Relaxed point defects in In7Ir8Rb15O30 (C2/m)

Each is one defect in a periodic cell, named by the atoms that it adds and removes. Nearby atoms may have rearranged, and its site needn't be the most stable one. Unless it was free, the lattice is the bulk crystal's, which may come from another functional.

Ir in place of one Rb atom (In7Ir9O30Rb14, charge +1, atomic moments summing to 0.9 μB), loosely relaxed in r2SCAN:
60
Lattice="7.6677 0 -6.0934 0.9588 8.3216 6.0999 0.9588 -8.3216 6.0999" pbc="T T T"
Rb 6.703 -1.644 -3.127
Rb 6.739 1.666 -3.081
O 4.656 -1.677 -1.124
O 1.907 0.019 -1.095
O 4.702 1.725 -1.1
O 7.779 -3.256 -0.924
O 7.727 -0.049 -0.884
O 7.754 3.278 -0.896
In 5.791 -3.474 -0.223
Ir 2.811 -1.562 -0.065
In 5.665 0.08 -0.055
Ir 2.811 1.702 -0.105
Ir 8.623 -4.967 0.011
Ir 8.608 1.631 0.048
In 5.734 3.332 0.025
Ir 8.629 4.976 0.034
O 3.634 0.089 0.816
O 6.734 -5.074 0.943
O 0.985 -1.69 0.931
O 0.981 1.748 0.913
O 6.765 1.643 1.049
O 3.753 3.211 1.001
O 6.755 5.043 0.994
O 3.684 -2.71 1.311
O 7.2 -1.64 1.367
Ir 5.394 -1.952 1.736
Rb 4.777 -4.85 3.041
Rb 1.974 -0.092 2.983
Rb 4.782 1.396 3.022
Rb 1.896 3.274 3.022
Rb 7.686 3.309 2.999
Rb 4.744 4.943 2.973
Rb 1.852 -3.325 3.079
Rb 7.746 -3.44 3.242
Rb 7.682 0.056 3.28
O 2.756 1.599 5.048
O 2.8 -4.985 5.097
O 5.814 -3.233 5.138
O 2.701 -1.665 5.081
O 5.725 3.214 5.05
O 8.588 -1.741 5.202
O 5.813 -0.023 5.211
O 8.585 1.772 5.156
O 2.869 5.018 5.195
In 3.85 -3.313 6.043
In 3.742 3.227 6.035
In 3.835 -0.043 6.067
In 9.559 0.027 6.09
Ir 6.702 1.649 6.117
Ir 1.004 -1.657 6.195
Ir 6.714 -1.659 6.159
O 1.876 -3.324 7.083
O 4.833 -1.68 7.138
O 1.868 -0.017 7.111
O 7.601 0.036 7.093
O 4.848 1.713 7.113
O 1.84 3.308 7.073
Rb 5.718 0.047 9.091
Rb 2.834 -1.715 9.19
Rb 2.863 1.697 9.156

In in place of one O atom (In8Ir8O29Rb15, charge +1), loosely relaxed in r2SCAN:
60
Lattice="7.6677 0 -6.0934 0.9588 8.3216 6.0999 0.9588 -8.3216 6.0999" pbc="T T T"
Rb 6.697 1.59 -3.202
Rb 6.633 -1.647 -2.926
O 4.881 -1.707 -1.161
O 7.627 3.065 -1.165
O 4.699 1.636 -1.073
O 7.759 -3.323 -0.959
O 7.768 -0.049 -0.999
O 2.02 0.067 -1.02
In 5.715 3.267 -0.078
In 5.789 -3.333 -0.004
Ir 3.106 -1.55 -0.011
In 5.823 0.006 -0.037
Ir 2.878 1.667 -0.014
Ir 8.408 4.812 -0.05
O 6.749 -5.056 0.937
O 3.881 0.072 0.943
O 1.012 1.749 0.928
O 6.604 5.001 0.909
O 3.88 -3.218 1.039
O 6.801 -1.669 1.028
O 6.795 1.655 1.003
O 3.802 3.244 1.018
In 1.023 -1.836 1.085
Rb 4.842 -5.01 3.023
Rb 7.69 -3.36 3.021
Rb 4.793 -1.603 3.039
Rb 7.662 0.006 3.016
Rb 4.844 1.678 3.042
Rb 1.883 3.364 3.045
Rb 7.668 3.4 2.968
Rb 4.754 4.986 3.031
Rb 1.988 0.193 3.177
Rb 2.009 -3.508 3.308
O 5.762 -3.253 5.03
O 8.531 1.853 5.03
O 2.86 -5.085 5.147
O 2.817 -1.665 5.056
O 8.492 -1.72 5.082
O 5.801 0.026 5.119
O 2.837 1.693 5.091
O 5.784 3.282 5.066
O 2.854 5.067 5.148
In 9.464 0.22 5.901
Ir 0.969 -4.965 6.085
In 3.859 -3.329 6.113
Ir 0.982 -1.677 6.096
Ir 6.677 -1.655 6.063
In 3.837 0.006 6.103
Ir 0.954 1.604 6.053
Ir 6.688 1.686 6.072
In 3.822 3.374 6.087
O 7.552 -0.019 7.008
O 1.752 3.266 7.001
O 1.87 -3.337 7.057
O 4.85 -1.668 7.127
O 1.869 -0.018 7.073
O 4.87 1.698 7.123
Rb 5.73 -0.005 9.111
Rb 2.854 1.667 9.064
Rb 2.843 -1.684 9.197

In in place of one O atom (In8Ir8O29Rb15, charge -1), relaxed in r2SCAN:
60
Lattice="7.6677 0 -6.0934 0.9588 8.3216 6.0999 0.9588 -8.3216 6.0999" pbc="T T T"
Rb 6.65 -1.661 -3.1
Rb 6.651 1.657 -3.103
Rb 3.805 -0.003 -2.948
O 7.731 -3.234 -0.989
O 4.757 -1.712 -1.021
O 1.891 -0.003 -1.03
O 7.831 -0.003 -0.973
O 4.763 1.704 -1.021
O 7.732 3.23 -0.991
Ir 8.567 -4.926 -0.064
Ir 2.742 -1.82 -0.073
Ir 2.744 1.813 -0.074
Ir 8.566 4.922 -0.065
In 5.752 -3.29 0.051
In 6.103 0.001 0.122
In 5.754 3.287 0.051
O 0.889 -1.804 0.854
O 0.891 1.799 0.853
O 6.727 -5.053 1
O 3.74 -3.337 1.019
O 3.741 3.33 1.017
O 6.727 5.049 1
O 6.964 -1.78 1.117
In 3.803 -0.005 1.121
O 6.964 1.778 1.118
Rb 1.852 -3.194 2.924
Rb 1.854 3.19 2.924
Rb 4.741 -5.024 3.071
Rb 7.768 -3.438 3.095
Rb 7.701 -0.002 3.112
Rb 7.767 3.434 3.097
Rb 4.74 5.019 3.07
Rb 4.962 -1.832 3.246
Rb 1.733 -0.002 3.17
Rb 4.961 1.828 3.245
O 2.656 -4.768 4.888
O 2.656 4.765 4.888
O 2.865 -1.618 5.012
O 2.865 1.614 5.012
O 5.841 -3.311 5.138
O 8.537 -1.763 5.115
O 8.537 1.758 5.116
O 5.841 3.307 5.137
O 5.839 -0.002 5.165
In 3.812 -3.325 6.053
Ir 1.04 -1.677 6.092
Ir 6.714 -1.675 6.138
In 3.868 -0.002 6.123
In 9.556 -0.002 6.061
Ir 1.04 1.673 6.092
Ir 6.713 1.671 6.138
In 3.812 3.32 6.053
O 1.846 -3.331 7.038
O 1.846 3.327 7.037
O 1.918 -0.002 7.096
O 7.596 -0.002 7.091
O 4.846 -1.68 7.156
O 4.845 1.675 7.156
Rb 2.836 -1.709 9.17
Rb 2.836 1.706 9.171

In in place of one O atom (In8Ir8O29Rb15, charge -3), loosely relaxed in r2SCAN:
60
Lattice="7.6677 0 -6.0934 0.9588 8.3216 6.0999 0.9588 -8.3216 6.0999" pbc="T T T"
Rb 6.858 -1.757 -3.319
Rb 6.542 1.374 -3.041
O 5.1 -1.219 -1.679
O 7.503 2.904 -1.17
O 1.792 0.219 -1.097
O 7.785 -3.256 -0.996
O 4.64 1.676 -0.984
O 7.705 -0.058 -0.851
Ir 4.06 -2.034 -0.214
Ir 8.549 4.943 -0.086
Ir 8.585 1.606 0.03
Ir 2.793 1.748 0.005
In 5.734 3.276 -0.025
In 8.467 -8.158 0.061
In 5.976 -3.482 0.082
In 5.67 -0.009 0.086
In 1.736 -1.566 0.46
O 6.648 5.032 0.905
O 0.928 1.859 0.969
O 3.777 3.316 1.045
O 6.781 -5.163 1.052
O 6.769 1.647 1.102
O 6.954 -1.73 1.166
O 3.739 0.408 1.197
O 3.761 -3.537 1.33
Rb 4.765 -1.586 2.941
Rb 1.799 3.252 3.021
Rb 7.665 3.394 2.987
Rb 4.79 5.052 3.034
Rb 4.815 -5.072 3.099
Rb 1.875 -3.346 3.127
Rb 7.658 0.014 3.103
Rb 4.8 1.76 3.13
Rb 7.721 -3.442 3.152
Rb 1.857 0.132 3.224
O 2.666 4.811 4.893
O 2.78 -4.977 5.047
O 5.738 -3.282 4.997
O 2.832 -1.647 5.015
O 8.496 -1.664 5.094
O 5.754 0.011 5.11
O 2.782 1.655 5.1
O 8.532 1.782 5.091
O 5.852 3.216 5.085
Ir 0.96 -4.948 6.067
In 3.836 -3.324 6.067
Ir 1.005 -1.661 6.141
Ir 6.642 -1.674 6.054
In 3.795 0.007 6.1
Ir 6.663 1.622 6.104
In 3.812 3.421 6.052
O 1.759 3.326 6.983
O 1.886 -3.347 7.064
O 4.791 -1.682 7.12
O 7.437 -0.07 7.097
O 4.809 1.684 7.075
O 1.886 -0.014 7.158
Rb 5.486 0.096 9.105
Rb 2.775 1.775 9.074
Rb 2.802 -1.686 9.229

In in place of one O atom (In8Ir8O29Rb15, charge -2, atomic moments summing to 0.9 μB), loosely relaxed in r2SCAN:
60
Lattice="7.6677 0 -6.0934 0.9588 8.3216 6.0999 0.9588 -8.3216 6.0999" pbc="T T T"
Rb 6.91 -1.745 -3.292
Rb 6.563 1.422 -2.973
O 5.15 -1.16 -1.704
O 1.773 0.186 -1.059
O 7.571 3.063 -1.068
O 7.817 -3.292 -0.991
O 4.638 1.7 -0.966
O 7.725 -0.035 -0.856
Ir 4.135 -2.023 -0.271
Ir 8.52 4.959 -0.06
Ir 8.589 1.631 0.033
Ir 2.783 1.731 0.014
In 5.704 3.299 0.009
In 6.008 -3.535 0.09
In 5.694 0.018 0.088
In 1.807 -1.607 0.36
O 6.64 5.047 0.935
O 0.909 1.779 0.979
O 3.746 3.303 1.048
O 6.786 -5.197 1.078
O 6.948 -1.735 1.148
O 6.768 1.667 1.099
O 3.706 0.363 1.185
O 3.796 -3.521 1.284
Rb 4.774 -1.593 2.942
Rb 1.794 3.254 3.007
Rb 7.658 3.396 3.011
Rb 4.784 5.055 3.026
Rb 4.798 -5.067 3.102
Rb 1.899 -3.356 3.112
Rb 7.701 -3.434 3.138
Rb 7.643 0.017 3.085
Rb 4.789 1.743 3.123
Rb 1.85 0.099 3.184
O 2.634 4.85 4.918
O 5.732 -3.27 5.018
O 2.828 -1.647 5.008
O 2.772 -5 5.059
O 8.471 -1.676 5.086
O 5.757 0.007 5.119
O 2.767 1.666 5.085
O 8.518 1.778 5.094
O 5.837 3.196 5.089
In 3.813 3.414 6.048
Ir 0.96 -4.984 6.086
In 3.819 -3.323 6.066
Ir 0.999 -1.664 6.13
Ir 6.63 -1.672 6.074
In 3.789 0.01 6.087
In 9.39 0.127 6.101
Ir 6.655 1.618 6.116
O 1.765 3.344 7.007
O 1.873 -3.357 7.062
O 4.782 -1.678 7.122
O 7.473 -0.067 7.11
O 1.868 -0.005 7.13
O 4.796 1.68 7.078
Rb 5.482 0.101 9.102
Rb 2.764 1.758 9.077
Rb 2.78 -1.691 9.164

One Rb vacancy (In14Ir16O60Rb29, charge -1), relaxed in r2SCAN:
119
Lattice="8.6264 -8.3216 0.0065 8.6264 8.3216 0.0065 1.9176 0 12.1997" pbc="T T T"
Ir 8.623 -4.986 0.005
In 5.737 -3.303 0.041
In 11.499 -3.332 0.012
Ir 14.382 -1.659 0.024
In 5.75 -0.021 0.03
In 11.49 0.004 0.021
Ir 8.626 1.663 0.007
Ir 14.384 1.662 0.023
In 5.749 3.315 0.026
O 3.748 -0.011 0.896
O 9.618 6.591 0.94
O 9.621 -6.599 0.961
O 6.739 -5.054 0.971
O 9.509 -3.319 0.969
O 3.777 -3.227 0.999
O 6.798 -1.662 1.023
O 9.511 0 0.983
O 15.273 -0.001 0.998
O 3.793 3.234 1.048
O 9.518 3.326 0.961
O 6.739 5.054 0.974
O 12.519 -1.677 1.059
O 6.791 1.659 1.061
O 12.522 1.69 1.056
Rb 7.695 -6.639 3.025
Rb 2 -0.075 2.989
Rb 10.598 5.047 3.048
Rb 7.707 6.642 3.02
Rb 10.492 -5 3.053
Rb 13.42 -3.362 3.06
Rb 7.615 -3.275 3.065
Rb 10.506 -1.679 3.094
Rb 7.587 -0.075 3.118
Rb 13.42 0.027 3.06
Rb 4.793 1.452 3.054
Rb 10.517 1.683 3.089
Rb 7.721 3.322 3.061
Rb 13.42 3.476 3.06
O 2.795 1.659 5.046
O 11.474 -3.267 5.14
O 5.809 -3.227 5.108
O 2.789 -1.662 5.084
O 14.32 -1.678 5.061
O 11.566 -0.002 5.123
O 17.328 0 5.137
O 14.317 1.691 5.064
O 5.793 3.234 5.059
O 11.474 3.267 5.143
O 8.704 5.003 5.145
O 8.695 -4.995 5.152
O 8.595 -1.731 5.173
O 5.838 -0.012 5.211
O 8.592 1.722 5.152
Ir 9.587 -6.658 6.107
In 6.711 -4.983 6.114
In 12.464 -5.007 6.088
Ir 9.591 -3.337 6.118
Ir 12.458 -1.659 6.097
In 3.836 -0.021 6.077
In 9.587 0.001 6.111
In 15.349 0.004 6.1
Ir 6.724 1.657 6.134
Ir 12.455 1.662 6.098
Ir 9.59 3.336 6.108
In 6.714 4.99 6.102
In 12.476 5.018 6.072
Ir 9.583 6.659 6.118
Ir 6.729 -1.657 6.161
O 10.485 -5.005 7.065
O 7.72 -3.281 7.102
O 13.384 -3.26 7.138
O 10.588 -1.728 7.073
O 1.851 0.004 7.073
O 7.626 0.015 7.125
O 13.359 0 7.055
O 4.849 1.677 7.144
O 10.582 1.729 7.07
O 7.707 3.281 7.08
O 13.376 3.255 7.144
O 10.48 5 7.065
O 4.856 -1.675 7.168
O 16.355 -1.662 7.167
O 16.368 1.663 7.164
Rb 8.644 -1.673 9.14
Rb 11.484 0.001 9.119
Rb 8.644 1.679 9.139
Rb 11.462 3.335 9.146
Rb 11.487 -6.643 9.175
Rb 8.669 -4.987 9.168
Rb 5.752 -3.333 9.154
Rb 11.464 -3.332 9.155
Rb 14.379 -1.634 9.16
Rb 5.752 0.007 9.153
Rb 17.273 0.002 9.201
Rb 14.378 1.634 9.16
Rb 5.752 3.326 9.154
Rb 8.666 4.99 9.159
Rb 11.487 6.649 9.173
O 6.648 -1.675 11.138
O 9.548 -6.593 11.243
O 12.424 -5.04 11.233
O 9.65 -3.322 11.249
O 15.373 -3.26 11.182
O 12.402 -1.663 11.153
O 3.878 0.015 11.182
O 9.653 0.004 11.234
O 6.655 1.677 11.163
O 12.388 1.663 11.156
O 9.645 3.316 11.248
O 15.381 3.255 11.176
O 12.411 5.041 11.212
O 9.542 6.593 11.24
O 15.398 0 11.266
Ir 4.776 -1.657 12.146
Ir 10.547 -1.662 12.195
In 1.917 0.001 12.196
Ir 4.78 1.657 12.172
In 13.42 3.339 12.2
Ir 10.539 4.985 12.196
